Relaxed surfaces of ScMgNaTeSe2 (Imm2)

Miller indices refer to the conventional cell with roughly a = 4.0 Å, b = 5.7 Å, c = 11.8 Å. A slab's termination, or an adsorbate's site, needn't be the most stable one. Unless it was free, the lattice is the bulk crystal's, which may come from another functional.

A (103) slab (5 Mg, 5 Na, 5 Sc, 10 Se and 5 Te atoms), relaxed in r2SCAN with the first 6 atoms held:
30
Lattice="5.831 0 0 -2.9155 8.5666 0 0 0 26.6009" pbc="T T F"
Mg 2.915 0.222 13.158
Te 2.915 3.079 13.16
Se 0 6.01 13.233
Sc 0 3.222 13.298
Se 0 0.515 13.442
Na 2.915 6.179 13.397
Te 2.915 8.546 7.026
Na 0 3.122 7.521
Se 2.915 2.958 7.627
Mg 2.915 5.778 7.685
Se 0 6.094 7.723
Sc 2.915 0.258 7.811
Mg 2.915 3.054 10.275
Se 2.915 0.204 10.406
Na 0 0.423 10.369
Sc 0 5.94 10.439
Te 2.915 5.935 10.42
Se 0 3.284 10.573
Te 2.915 0.249 16.039
Se 0 3.284 16.065
Sc 0 0.509 16.18
Mg 0 6.001 16.178
Se 2.915 6.305 16.234
Na 2.915 3.36 16.291
Mg 0 3.215 18.755
Sc 2.915 6.205 18.783
Se 0 0.489 18.879
Na 2.915 0.691 19.211
Se 2.915 3.606 19.165
Te 0 6.035 19.243
